Relaxed point defects in BeCd3S4 (Pmn21)

Each is one defect in a periodic cell, named by the atoms that it adds and removes. Nearby atoms may have rearranged, and its site needn't be the most stable one. Unless it was free, the lattice is the bulk crystal's, which may come from another functional.

S in place of one Be atom (Be7Cd24S33, charge +3, atomic moments summing to 0.7 μB), loosely relaxed in r2SCAN+rVV10:
64
Lattice="7.8754 6.8359 -6.4781 7.8754 -6.8359 -6.4781 -7.8754 6.8359 -6.4781" pbc="T T T"
S 7.875 5.617 -17.346
Cd 5.899 4.612 -16.188
Cd 9.85 4.613 -16.188
S 3.941 1.266 -14.094
S 11.808 1.266 -14.094
S 3.923 8.056 -14.099
S 1.786 4.633 -13.705
S 6.149 4.632 -13.679
S 9.6 4.632 -13.679
S 1.741 11.506 -13.669
S 7.875 0.802 -13.636
Be 7.875 5.64 -12.975
Cd 1.938 2.077 -12.873
Cd 5.926 2.243 -12.91
Cd 9.823 2.243 -12.911
Cd 4.127 5.883 -12.905
Cd 2.081 9.172 -12.878
S 7.874 -1.243 -10.86
S 7.875 5.603 -10.875
S 0.001 5.635 -10.701
S 3.913 -0.789 -10.448
S 11.835 -0.789 -10.447
S -2.179 2.161 -10.397
S 2.178 2.161 -10.398
S 5.674 2.195 -10.392
S 10.075 2.196 -10.392
S 3.929 6.042 -10.422
S -2.185 9.01 -10.4
S 2.183 9.01 -10.4
Cd 7.875 1.08 -9.965
Cd 5.828 -2.266 -9.893
Cd 9.92 -2.265 -9.893
Cd -0.001 1.003 -9.691
Be 3.945 1.18 -9.731
Be 11.805 1.18 -9.731
Cd 5.904 4.621 -9.702
Cd 9.846 4.621 -9.702
Be 3.935 8.031 -9.718
Cd -2.117 4.532 -9.634
Cd 2.117 4.531 -9.632
Cd -0.001 8.032 -9.629
S 3.949 1.22 -7.62
S 6.084 -2.206 -7.231
S -0.001 0.793 -7.185
S 7.875 0.778 -7.241
S -1.757 4.669 -7.162
S 1.757 4.669 -7.16
S 6.133 4.669 -7.19
S 7.875 -1.187 -6.503
Cd -1.93 2.237 -6.474
Cd 1.928 2.237 -6.473
Be 0 5.646 -6.505
Be 7.875 5.645 -6.482
Cd -3.949 5.826 -6.505
Cd 3.947 5.826 -6.505
Cd 5.936 -4.757 -6.395
Cd 3.748 -0.955 -6.429
Cd 5.792 2.336 -6.399
S 3.945 -0.794 -3.945
S -2.194 2.149 -3.948
S 2.192 2.15 -3.947
Cd -0.001 1.023 -3.29
Be 3.939 1.194 -3.24
S -0.001 0.779 -0.765

S in place of one Be atom (Be7Cd24S33, charge -1, atomic moments summing to 0.7 μB), loosely relaxed in r2SCAN+rVV10:
64
Lattice="7.8754 6.8359 -6.4781 7.8754 -6.8359 -6.4781 -7.8754 6.8359 -6.4781" pbc="T T T"
S 7.812 5.615 -17.329
Cd 5.782 4.614 -16.179
Cd 9.823 4.611 -16.187
S 11.782 1.224 -14.088
S 3.909 8.131 -14.094
S 2.804 4.216 -13.806
S 7.855 0.854 -13.682
S 6.228 4.665 -13.682
S 9.613 4.677 -13.668
S 1.707 11.521 -13.649
Cd 5.887 2.262 -12.957
Be 7.916 5.659 -12.957
Cd 9.808 2.266 -12.945
Cd 1.856 9.077 -12.943
Cd 2.028 1.964 -12.818
Cd 4.265 6.025 -12.8
S 7.722 -1.129 -10.927
S -0.037 5.66 -10.9
S 7.85 5.62 -10.842
S 3.855 -0.754 -10.468
S 11.747 -0.761 -10.452
S -2.221 2.199 -10.417
S 5.611 2.218 -10.447
S 10.044 2.212 -10.43
S -2.226 9.036 -10.419
S 2.161 9.035 -10.42
S 2.12 2.205 -10.338
S 3.906 6.057 -10.344
Cd 9.737 -2.202 -9.887
Cd -1.953 4.658 -9.752
Cd 5.784 -2.225 -9.71
Cd -0.068 1.037 -9.721
Cd 7.827 1.11 -9.731
Be 3.885 1.221 -9.713
Be 11.786 1.22 -9.74
Cd 5.859 4.603 -9.669
Cd 9.858 4.621 -9.688
Cd 1.849 4.672 -9.703
Cd -0.035 7.829 -9.737
Be 3.906 8.054 -9.711
S 3.923 1.276 -7.611
S -3.875 7.914 -7.646
S 8.71 -1.915 -7.427
S 7.86 0.836 -7.263
S 7.83 -5.996 -7.182
S 5.922 -2.175 -7.246
S -0.01 0.808 -7.19
S -1.747 4.654 -7.222
S 1.717 4.687 -7.156
S 6.098 4.677 -7.159
Cd 5.871 -4.516 -6.466
Cd 3.885 -1 -6.5
Cd 5.957 2.224 -6.456
Cd -1.937 2.273 -6.474
Cd 1.926 2.263 -6.474
Cd -3.931 5.691 -6.488
Be -0.049 5.703 -6.519
Be 7.835 5.679 -6.481
Cd 3.909 5.809 -6.497
S 3.902 -0.791 -3.98
S -2.215 2.173 -3.962
S 2.145 2.175 -3.948
Be 3.916 1.182 -3.273
Cd -0.033 1.056 -3.24

S in place of one Be atom (Be7Cd24S33, charge -3, atomic moments summing to 0.7 μB), loosely relaxed in r2SCAN+rVV10:
64
Lattice="7.8754 6.8359 -6.4781 7.8754 -6.8359 -6.4781 -7.8754 6.8359 -6.4781" pbc="T T T"
S 7.717 5.453 -17.214
Cd 9.837 4.626 -16.146
Cd 5.601 4.562 -15.939
S 11.752 1.224 -14.109
S 3.352 4.154 -14.125
S 3.931 8.219 -14.108
S 7.78 0.92 -13.677
S 9.632 4.707 -13.614
S 1.681 11.425 -13.587
S 6.381 4.767 -13.508
Cd 1.9 2.33 -13.012
Cd 5.699 2.348 -13.043
Cd 9.787 2.27 -12.937
Cd 4.175 6.055 -12.857
Cd 1.797 8.98 -12.95
Be -0.091 12.353 -12.85
Be 8.016 5.777 -12.844
S 0.033 5.628 -10.989
S 7.802 -1.096 -10.911
S 7.916 5.922 -10.732
S 11.775 -0.672 -10.519
S 2.128 2.216 -10.467
S 5.629 2.272 -10.489
S 3.887 -0.754 -10.443
S -2.183 2.218 -10.41
S 10.033 2.283 -10.419
S 3.918 6.064 -10.376
S -2.194 9.01 -10.391
S 2.153 9.04 -10.416
Cd -0.027 0.971 -9.832
Be 3.895 1.259 -9.781
Be 11.798 1.278 -9.751
Cd -1.874 4.658 -9.766
Cd 5.871 -2.199 -9.65
Cd 9.811 -2.164 -9.721
Cd 7.817 1.14 -9.698
Cd 1.887 4.647 -9.719
Cd 5.961 4.687 -9.736
Cd -0.014 7.783 -9.742
Be 3.898 8.063 -9.734
Cd 9.803 4.693 -9.633
S 8.154 -3.022 -7.928
S 3.918 1.344 -7.673
S -3.998 7.8 -7.631
S 7.849 0.701 -7.264
S 0.043 0.861 -7.259
S 5.645 -2.205 -7.168
S 6.069 4.58 -7.188
S -1.724 4.671 -7.211
S 1.714 4.761 -7.186
S 7.811 -6.214 -6.984
Cd 5.908 -4.589 -6.479
Cd 6.005 2.146 -6.452
Cd -1.885 2.272 -6.46
Cd 1.929 2.342 -6.515
Cd -3.963 5.629 -6.453
Be -0.052 5.768 -6.505
Cd 3.951 5.807 -6.528
Cd 3.772 -0.834 -6.423
S 2.274 2.178 -4.054
S -2.243 2.206 -3.971
S 3.941 -0.832 -3.925
Be 3.945 1.146 -3.253
Cd 0.045 1.468 -2.937

Cd in place of one S atom (Be8Cd25S31, charge +2), relaxed in r2SCAN+rVV10:
64
Lattice="7.8754 6.8359 -6.4781 7.8754 -6.8359 -6.4781 -7.8754 6.8359 -6.4781" pbc="T T T"
S 7.874 5.606 -17.296
Cd 5.861 4.553 -16.223
Cd 9.887 4.553 -16.225
S 3.914 1.231 -14.112
S 11.833 1.242 -14.115
S 4.016 8.047 -14.083
S 7.871 0.873 -13.672
S 1.746 4.687 -13.67
S 6.121 4.669 -13.661
S 9.62 4.676 -13.663
S 1.757 11.475 -13.611
Cd 1.947 2.277 -12.985
Cd 1.96 9.037 -12.954
Cd 5.868 2.186 -12.91
Cd 9.873 2.189 -12.911
Cd 3.897 5.807 -12.917
Be -0.001 12.455 -12.949
Be 7.87 4.904 -12.692
S 7.873 -1.216 -10.87
S -0.004 5.633 -10.878
S 7.874 5.557 -10.8
S 3.924 -0.806 -10.423
S 11.823 -0.804 -10.423
S -2.228 2.227 -10.443
S 2.219 2.222 -10.441
S 5.672 2.167 -10.398
S 10.072 2.167 -10.399
S 3.968 6.038 -10.423
S -2.201 8.985 -10.43
S 2.197 8.988 -10.433
Cd -0.006 1.167 -10.151
Cd 5.892 -2.218 -9.706
Cd 9.855 -2.215 -9.701
Cd 7.872 1.034 -9.737
Be 3.925 1.173 -9.725
Be 11.819 1.174 -9.724
Cd 1.984 4.649 -9.73
Cd -1.989 4.65 -9.725
Cd -0.001 7.88 -9.728
Be 3.943 8.022 -9.741
Cd 5.841 4.564 -9.629
Cd 9.906 4.563 -9.629
S 3.856 1.208 -7.605
S 7.874 -6.048 -7.165
S 6.125 -2.146 -7.196
Cd 0.023 0.533 -7.224
S 7.874 0.815 -7.217
S -1.744 4.765 -7.212
S 1.743 4.776 -7.217
S 6.116 4.639 -7.134
Cd 5.928 -4.555 -6.508
Be 7.874 -1.162 -6.503
Cd 5.915 2.2 -6.474
Be -0.003 5.726 -6.483
Cd -3.968 5.83 -6.473
Cd 3.968 5.84 -6.475
Cd 3.975 -1.031 -6.438
Cd -2.035 2.438 -6.432
Cd 2.054 2.459 -6.42
S 3.903 -0.8 -3.944
S -2.16 2.172 -3.948
S 2.156 2.171 -3.938
Be 3.93 1.183 -3.26
Cd -0.004 1.058 -3.204

Cd in place of one S atom (Be8Cd25S31, charge +4), relaxed in r2SCAN+rVV10:
64
Lattice="7.8754 6.8359 -6.4781 7.8754 -6.8359 -6.4781 -7.8754 6.8359 -6.4781" pbc="T T T"
S 7.821 5.591 -17.395
Cd 9.863 4.614 -16.312
Cd 5.982 4.456 -16.158
S 3.897 8.03 -14.103
S 11.654 1.138 -13.977
S 9.639 4.932 -13.8
S 6.128 4.637 -13.681
S 1.837 11.425 -13.671
S 7.954 0.747 -13.647
S 1.781 4.585 -13.556
Cd 1.908 2.089 -12.961
Cd 5.897 2.25 -12.954
Be 7.819 5.7 -13.014
Cd 3.98 5.802 -12.972
Be 0.119 12.394 -13.021
Cd 9.843 2.706 -12.949
Be 0.011 5.604 -12.942
Cd 1.94 9.026 -12.888
Cd 9.905 -0.055 -12.049
S 7.902 -1.29 -10.857
S 7.886 5.578 -10.924
S -0.056 5.565 -10.831
S 11.781 -0.859 -10.458
S 3.978 -0.822 -10.465
S 5.658 2.126 -10.465
S 2.138 2.04 -10.419
S -2.251 2.135 -10.446
S 9.985 2.126 -10.438
S 3.968 6.016 -10.405
S -2.2 8.926 -10.375
S 2.161 8.991 -10.36
Cd 2.07 4.475 -10.281
Be 3.932 1.147 -9.755
Cd 5.907 4.536 -9.802
Cd 0.008 7.825 -9.764
Cd 5.787 -2.326 -9.672
Cd -0.084 0.997 -9.748
Be 11.794 1.192 -9.702
Cd -2.059 4.546 -9.73
Cd 9.845 4.637 -9.691
Be 3.864 7.983 -9.68
Cd 7.744 1.035 -9.601
Cd 9.899 -2.428 -9.542
S 3.967 1.314 -7.65
S -3.925 8.027 -7.624
S 6.39 4.432 -7.321
S 6.155 -2.194 -7.206
S -0.165 0.838 -7.231
S -1.799 4.581 -7.206
S 7.899 0.737 -7.147
Cd 5.907 -4.55 -6.472
Cd 4.05 -0.975 -6.536
Cd -3.958 5.786 -6.502
Cd 5.956 2.129 -6.371
Cd 1.943 1.678 -6.336
Cd -2.074 2.208 -6.342
Be -0.615 5.871 -6.297
Cd 4.931 6.054 -6.327
S 3.92 -0.84 -4.012
S 2.156 2.089 -3.918
S -2.241 2.11 -3.841
Cd -0.059 0.948 -3.232
Be 3.926 1.108 -3.235
S -0.089 0.726 -0.721

Cd in place of one S atom (Be8Cd25S31, charge -2), loosely relaxed in r2SCAN+rVV10:
64
Lattice="7.8754 6.8359 -6.4781 7.8754 -6.8359 -6.4781 -7.8754 6.8359 -6.4781" pbc="T T T"
S 7.87 5.587 -17.344
Cd 5.838 4.628 -16.194
Cd 9.907 4.678 -16.182
S 3.913 8.046 -14.079
S 1.714 4.64 -13.72
S 6.089 4.737 -13.655
S 9.653 4.732 -13.652
S 1.737 11.485 -13.687
S 7.882 0.889 -13.08
Cd 5.809 2.336 -12.951
Cd 1.948 2.248 -12.888
Cd 9.967 2.341 -12.926
Be 7.872 5.663 -12.938
Cd 3.853 5.808 -12.9
Cd 1.849 9.018 -12.943
Cd -0.168 6.286 -11.23
S 7.886 5.5 -10.827
S 7.85 -1.374 -10.661
S 3.957 -0.728 -10.465
S 2.337 9.163 -10.471
S 11.747 -0.805 -10.426
S -2.208 2.062 -10.442
S 2.196 2.202 -10.385
S 5.573 2.292 -10.434
S 10.186 2.274 -10.421
S 3.613 5.941 -10.377
S -2.198 9.078 -10.411
Cd 7.871 1.148 -10.133
Cd 5.724 -2.422 -9.826
Cd 0.025 1.045 -9.773
Be -3.836 7.962 -9.778
Be 3.893 7.964 -9.793
Cd 9.933 -2.422 -9.736
Be 3.93 1.227 -9.713
Be 11.803 1.159 -9.711
Cd 5.723 4.699 -9.712
Cd 10.047 4.689 -9.717
Cd -1.377 4.366 -9.594
Cd 1.362 4.599 -9.566
Cd 0.22 7.845 -9.182
S 3.952 8.028 -7.659
S 7.869 0.888 -7.613
S 3.97 1.223 -7.595
S -3.963 8.053 -7.648
S 6.068 -2.228 -7.341
S 7.892 -6.038 -7.19
S 0.004 0.794 -7.217
S 6.129 4.655 -7.197
Be 7.8 -1.125 -6.974
S -1.767 4.675 -7.031
S 1.754 4.677 -7.003
Cd 5.935 -4.601 -6.464
Cd -1.952 2.22 -6.487
Cd 1.953 2.225 -6.488
Be 7.876 5.642 -6.501
Cd -3.977 5.797 -6.501
Cd 3.966 5.792 -6.469
Cd 4.011 -1.017 -6.409
Cd 6.024 2.189 -6.433
Be -0.005 5.59 -6.251
S -2.158 1.961 -3.983
S 2.228 1.993 -3.981
S 4.284 -0.909 -3.887
Cd 0.041 0.948 -3.247

Cd in place of one S atom (Be8Cd25S31, charge -4), loosely relaxed in r2SCAN+rVV10:
64
Lattice="7.8754 6.8359 -6.4781 7.8754 -6.8359 -6.4781 -7.8754 6.8359 -6.4781" pbc="T T T"
S 7.873 5.566 -17.313
Cd 5.821 4.588 -16.171
Cd 9.811 4.564 -16.058
Be 4.056 8.09 -16.029
S 3.88 1.267 -14.04
S 4.248 8.34 -13.977
S 1.694 4.789 -13.948
S 7.726 1.016 -13.658
S 1.578 11.42 -13.702
S 6.015 4.628 -13.644
S 9.632 4.433 -13.544
Cd 3.835 5.965 -13.252
Cd 1.89 2.477 -13.066
Be 7.83 5.44 -12.957
Be 0.069 5.663 -12.973
Cd 9.912 1.965 -12.872
Cd 2.125 9.048 -12.924
Cd 5.782 2.308 -12.807
S 0.164 5.567 -10.881
S 7.729 -1.042 -10.831
S 7.853 5.502 -10.829
S 4.035 6.161 -10.692
S 2.243 2.126 -10.565
S -2.087 2.248 -10.357
S -2.19 8.97 -10.383
S 2.213 9.018 -10.387
S 3.88 -0.861 -10.344
S 11.923 -0.659 -10.337
S 5.669 2.175 -10.306
S 10.129 2.153 -10.344
Be 4.026 8.058 -9.804
Cd 0.101 1.051 -9.71
Be 3.906 1.139 -9.72
Cd 5.763 4.637 -9.675
Cd 9.916 4.589 -9.719
Cd 0.029 7.786 -9.721
Be -3.942 7.956 -9.657
Cd 5.919 -2.22 -9.6
Cd 7.909 1.078 -9.567
Cd -1.763 4.64 -9.545
Cd 2.318 4.602 -9.541
S 4.028 7.974 -7.682
S 4.041 1.041 -7.608
S 0.064 0.459 -7.271
S 7.891 -6.048 -7.157
Cd 1.132 4.466 -7.213
S 6.068 4.702 -7.162
S 6.147 -2.22 -7.09
S 7.909 0.887 -7.058
S -2.218 4.946 -7.086
Cd 3.585 5.505 -6.765
Cd 2.013 2.073 -6.464
Be 7.806 5.628 -6.464
Cd 5.918 -4.667 -6.391
Cd 3.914 -1.163 -6.419
Cd 5.877 2.299 -6.436
Cd -0.987 2.73 -6.409
Cd -4.367 5.926 -6.358
Be -0.493 5.943 -6.449
Cd 2.129 4.532 -4.519
S -2.099 2.251 -4.02
S 4.038 -0.871 -3.901
S 2.178 1.984 -3.813
Cd -0.051 0.97 -3.225

Cd in place of one S atom (Be8Cd25S31, charge +1, atomic moments summing to 0.5 μB), relaxed in r2SCAN+rVV10:
64
Lattice="7.8754 6.8359 -6.4781 7.8754 -6.8359 -6.4781 -7.8754 6.8359 -6.4781" pbc="T T T"
S 7.874 5.48 -17.412
Cd 5.882 4.555 -16.21
Cd 9.866 4.555 -16.211
Be 4.004 8.034 -16.161
S 3.916 1.216 -14.101
S 11.832 1.215 -14.101
S 4.18 8.142 -14.042
S 7.873 0.905 -13.668
S 1.755 4.733 -13.671
S 1.776 11.459 -13.657
S 9.629 4.649 -13.637
S 6.12 4.65 -13.636
Cd 1.939 2.301 -13.019
Cd 2.048 9.031 -12.968
Cd 5.851 2.171 -12.868
Cd 9.896 2.171 -12.87
Cd 3.911 5.888 -12.945
Be 7.875 4.909 -12.672
S 7.874 -1.194 -10.872
S -0.001 5.639 -10.863
S 7.875 5.551 -10.781
S -2.208 2.233 -10.49
S 2.205 2.233 -10.491
S 3.904 -0.79 -10.39
S 11.845 -0.79 -10.39
S 5.659 2.146 -10.355
S 10.088 2.145 -10.357
S 3.944 6.042 -10.435
S -2.204 8.987 -10.431
S 2.201 8.987 -10.432
Cd -0.002 1.043 -10.164
Cd 5.886 -2.204 -9.711
Cd 9.862 -2.204 -9.711
Cd 7.874 1.036 -9.691
Be 3.868 1.198 -9.682
Cd -1.98 4.627 -9.702
Cd 1.977 4.626 -9.701
Cd 5.819 4.566 -9.665
Cd 9.931 4.565 -9.665
Cd -0.002 7.894 -9.733
Be 3.938 8.022 -9.73
S 3.692 1.306 -7.564
Cd -0.003 0.387 -7.507
S 7.874 -6.058 -7.176
S 6.118 -2.104 -7.193
S 7.874 0.863 -7.169
S 6.095 4.623 -7.178
S -1.747 4.773 -7.188
S 1.744 4.773 -7.188
Cd 5.933 -4.535 -6.54
Be 7.874 -1.129 -6.49
Cd 3.961 -0.948 -6.467
Cd 5.823 2.195 -6.489
Be 7.874 5.575 -6.543
Be -0.002 5.754 -6.506
Cd -1.626 2.387 -6.388
Cd 1.622 2.386 -6.389
Cd -3.971 5.81 -6.447
Cd 3.966 5.809 -6.446
S 3.929 -0.794 -3.957
S -2.177 2.189 -3.91
S 2.175 2.19 -3.911
Be 3.935 1.186 -3.252
Cd -0.001 1.079 -3.217

Cd in place of one S atom (Be8Cd25S31, charge +3, atomic moments summing to 0.5 μB), loosely relaxed in r2SCAN+rVV10:
64
Lattice="7.8754 6.8359 -6.4781 7.8754 -6.8359 -6.4781 -7.8754 6.8359 -6.4781" pbc="T T T"
S 7.828 5.592 -17.369
Cd 5.852 4.585 -16.187
Cd 9.844 4.601 -16.239
S 3.95 1.212 -14.09
S 3.917 8.012 -14.124
S 11.72 1.182 -14.016
S 6.15 4.686 -13.686
S 9.632 4.739 -13.719
S 1.829 11.439 -13.659
S 1.79 4.612 -13.506
Cd 5.905 2.3 -12.965
Be 7.883 5.69 -12.993
Be 0.124 12.417 -12.99
Cd 1.921 2.133 -12.924
Cd 9.795 2.417 -12.869
Be 0.015 5.629 -12.906
Cd 3.993 5.814 -12.918
Cd 1.964 9.028 -12.897
S 7.891 -1.265 -10.879
S 7.901 5.614 -10.9
S -0.049 5.591 -10.782
S 11.705 -0.826 -10.541
S 5.69 2.11 -10.464
S 3.96 -0.816 -10.424
S -2.24 2.149 -10.436
S 2.156 2.104 -10.375
S 10.007 2.16 -10.393
S 3.98 6.018 -10.355
S -2.212 9 -10.365
S 2.175 8.985 -10.367
Cd 2.047 4.536 -10.004
Cd -0.067 1.013 -9.751
Cd 5.936 4.527 -9.798
Cd 5.831 -2.306 -9.674
Be 3.944 1.165 -9.736
Be 11.766 1.189 -9.748
Cd -2.093 4.572 -9.738
Cd 9.865 4.601 -9.7
Cd -0.02 7.883 -9.744
Be 3.903 8.009 -9.675
Cd 7.848 1.049 -9.648
Cd 9.886 -2.307 -9.493
S 3.957 1.295 -7.63
S 6.407 4.435 -7.306
S 6.153 -2.158 -7.182
S 7.908 0.743 -7.155
S -0.064 0.851 -7.222
S -1.836 4.595 -7.197
S 0.057 7.553 -7.173
Cd 5.932 -4.532 -6.464
Cd 3.967 -1.015 -6.53
Cd -4.001 5.813 -6.462
Cd 1.958 1.991 -6.374
Cd 5.954 2.118 -6.366
Cd -2.031 2.183 -6.386
Cd 1.97 5.66 -6.351
Cd 4.817 6.002 -6.434
Be -0.73 5.921 -6.267
S 3.901 -0.784 -4.004
S -2.214 2.13 -3.879
S 2.155 2.194 -3.907
Cd -0.023 0.987 -3.227
Be 3.924 1.165 -3.234
S -0.054 0.745 -0.709

Cd in place of one S atom (Be8Cd25S31, charge -1, atomic moments summing to 0.5 μB), loosely relaxed in r2SCAN+rVV10:
64
Lattice="7.8754 6.8359 -6.4781 7.8754 -6.8359 -6.4781 -7.8754 6.8359 -6.4781" pbc="T T T"
S 7.88 5.562 -17.342
Cd 5.841 4.705 -16.135
Cd 9.915 4.69 -16.137
S 3.93 1.233 -14.11
S 11.825 1.223 -14.105
S 3.909 8.044 -14.076
S 1.751 4.648 -13.753
S 1.744 11.501 -13.697
S 6.097 4.716 -13.614
S 9.657 4.708 -13.618
S 7.876 0.836 -13.495
Cd 1.949 2.253 -12.914
Cd 5.885 2.284 -12.95
Cd 9.871 2.278 -12.945
Be 7.88 5.659 -12.925
Cd 3.871 5.813 -12.872
Cd 1.905 9.072 -12.918
Cd -0.129 6.02 -11.204
S 7.883 5.522 -10.816
S 7.879 -1.228 -10.728
S 3.981 -0.772 -10.448
S 11.751 -0.789 -10.438
S -2.222 2.083 -10.43
S 2.226 2.129 -10.414
S 5.625 2.255 -10.443
S 10.136 2.26 -10.441
S 3.598 5.931 -10.35
S 2.26 9.14 -10.412
S -2.251 9.157 -10.405
Cd 7.882 1.194 -9.978
Cd 5.818 -2.377 -9.833
Cd 9.918 -2.384 -9.79
Cd 0.016 1.021 -9.781
Be 3.968 1.183 -9.713
Be 11.78 1.166 -9.716
Cd 5.722 4.687 -9.73
Cd 10.051 4.696 -9.738
Be -3.856 7.959 -9.747
Be 3.867 7.951 -9.739
Cd 0.014 8.047 -9.565
Cd 1.413 4.428 -9.523
Cd -1.394 4.314 -9.45
S 3.974 1.213 -7.594
S 7.879 0.908 -7.48
S 6.106 -2.192 -7.316
S 7.88 -6.028 -7.173
S 0.009 0.785 -7.221
S 6.134 4.665 -7.212
Be 7.865 -1.115 -7.048
S -1.781 4.649 -6.958
S 1.776 4.662 -6.997
Cd 5.934 -4.575 -6.453
Cd -1.948 2.176 -6.456
Cd 1.956 2.204 -6.466
Be 7.877 5.645 -6.501
Cd -3.986 5.823 -6.492
Cd 3.981 5.811 -6.482
Cd 4.001 -1.021 -6.396
Cd 5.979 2.234 -6.43
Be 0.005 5.626 -6.331
S 2.204 2.008 -3.955
S 4.301 -0.899 -3.877
S -2.197 1.998 -3.948
Cd 0.007 0.955 -3.224

Cd in place of one S atom (Be8Cd25S31, charge -3, atomic moments summing to 0.5 μB), relaxed in r2SCAN+rVV10:
64
Lattice="7.8754 6.8359 -6.4781 7.8754 -6.8359 -6.4781 -7.8754 6.8359 -6.4781" pbc="T T T"
S 7.881 5.568 -17.315
Cd 5.848 4.599 -16.136
Cd 9.812 4.566 -16.052
Be 4.089 8.098 -16.019
S 3.892 1.247 -14.027
S 1.699 4.82 -13.999
S 4.266 8.343 -13.955
S 7.827 0.932 -13.675
S 1.599 11.434 -13.688
S 6.037 4.541 -13.606
S 9.661 4.439 -13.536
Cd 3.868 5.936 -13.281
Cd 1.916 2.525 -13.087
Be 7.836 5.408 -12.961
Cd 2.119 9.048 -12.928
Cd 9.969 1.989 -12.85
Cd 5.838 2.202 -12.796
S 0.136 5.604 -10.926
S 7.755 -1.054 -10.809
S 7.87 5.543 -10.833
S 4.024 6.127 -10.701
S 2.268 2.198 -10.568
S -2.071 2.267 -10.364
S -2.198 8.993 -10.381
S 2.215 9.018 -10.391
S 3.881 -0.83 -10.31
S 11.942 -0.653 -10.291
S 5.696 2.161 -10.288
S 10.158 2.167 -10.327
Cd 0.134 1.077 -9.779
Cd 0.023 7.827 -9.758
Be 4.013 8.027 -9.808
Be 3.895 1.185 -9.695
Cd 5.79 4.634 -9.709
Cd 9.915 4.608 -9.71
Be -3.936 7.964 -9.651
Cd 5.905 -2.249 -9.641
Cd 7.95 1.103 -9.583
Cd -1.785 4.668 -9.596
Cd 2.221 4.692 -9.576
S 4.043 7.938 -7.68
S 3.909 1.179 -7.564
S -0.002 0.399 -7.351
Cd 1.137 4.33 -7.188
S 6.073 4.705 -7.187
S 7.913 -6.026 -7.125
S 6.133 -2.195 -7.135
S 7.895 0.905 -7.083
S -2.171 4.937 -7.109
Cd 3.608 5.488 -6.767
Be 7.942 -1.158 -6.542
Cd 3.928 -1.094 -6.455
Cd -1.154 2.612 -6.471
Be 7.807 5.636 -6.463
Cd 5.918 -4.649 -6.407
Cd 5.868 2.306 -6.436
Be -0.525 5.939 -6.374
Cd 1.81 1.897 -6.298
Cd -4.343 5.917 -6.326
Cd 2.175 4.542 -4.488
S -2.118 2.223 -4.025
S 4.023 -0.847 -3.923
S 2.163 2.019 -3.75
Cd -0.08 0.98 -3.178

Be in place of one S atom (Be9Cd24S31, charge +2), relaxed in r2SCAN+rVV10:
64
Lattice="7.8754 6.8359 -6.4781 7.8754 -6.8359 -6.4781 -7.8754 6.8359 -6.4781" pbc="T T T"
S 7.876 5.631 -17.31
Cd 5.968 4.53 -16.123
Cd 9.783 4.53 -16.124
Be 3.992 8.085 -16.141
S 3.907 1.264 -14.057
S 11.844 1.261 -14.058
S 3.94 8.066 -14.045
S 7.875 0.824 -13.658
S 6.119 4.655 -13.598
S 9.634 4.656 -13.598
S 1.75 11.475 -13.632
S 1.639 4.713 -13.404
Cd 5.905 2.236 -12.908
Cd 9.845 2.236 -12.91
Be 7.876 5.641 -12.898
Cd 3.992 5.845 -12.878
Cd 1.999 9.1 -12.858
Be 0.001 12.463 -12.939
Cd 1.913 2.176 -12.838
Be 0.009 5.654 -12.356
S 7.876 5.588 -10.786
S 3.817 -0.761 -10.404
S 11.934 -0.761 -10.404
S 5.655 2.193 -10.373
S 10.098 2.194 -10.375
S 3.777 5.98 -10.358
S -2.131 2.32 -10.334
S 2.132 2.32 -10.332
S -2.085 8.921 -10.337
S 2.087 8.922 -10.341
S 7.875 -1.246 -10.096
Cd 5.606 -2.333 -9.755
Cd 10.144 -2.333 -9.753
Cd -1.552 4.803 -9.824
Cd 1.549 4.802 -9.821
Cd 0.001 7.47 -9.814
Cd 0.001 1.041 -9.69
Be 3.885 1.248 -9.663
Cd 7.877 1.276 -9.733
Cd 5.812 4.637 -9.669
Cd 9.941 4.639 -9.671
Be -3.869 7.98 -9.696
Be 3.87 7.978 -9.697
Be 7.875 -1.238 -8.055
S 3.936 1.232 -7.566
S 7.874 -6.057 -7.18
S 0.001 0.782 -7.159
S 6.128 4.636 -7.152
S -1.755 4.683 -7.166
S 1.755 4.683 -7.165
S 6.238 -2.124 -6.928
S 7.878 0.678 -6.931
Be 0.001 5.663 -6.865
Cd -1.913 2.247 -6.463
Cd 1.914 2.246 -6.459
Cd -3.965 5.828 -6.482
Cd 3.968 5.826 -6.481
Cd 5.96 -4.659 -6.362
Cd 3.889 -0.992 -6.405
Cd 5.881 2.26 -6.376
S 4.098 -0.854 -3.882
S -2.228 2.116 -3.924
S 2.228 2.116 -3.921
Cd -0.001 1.026 -3.219
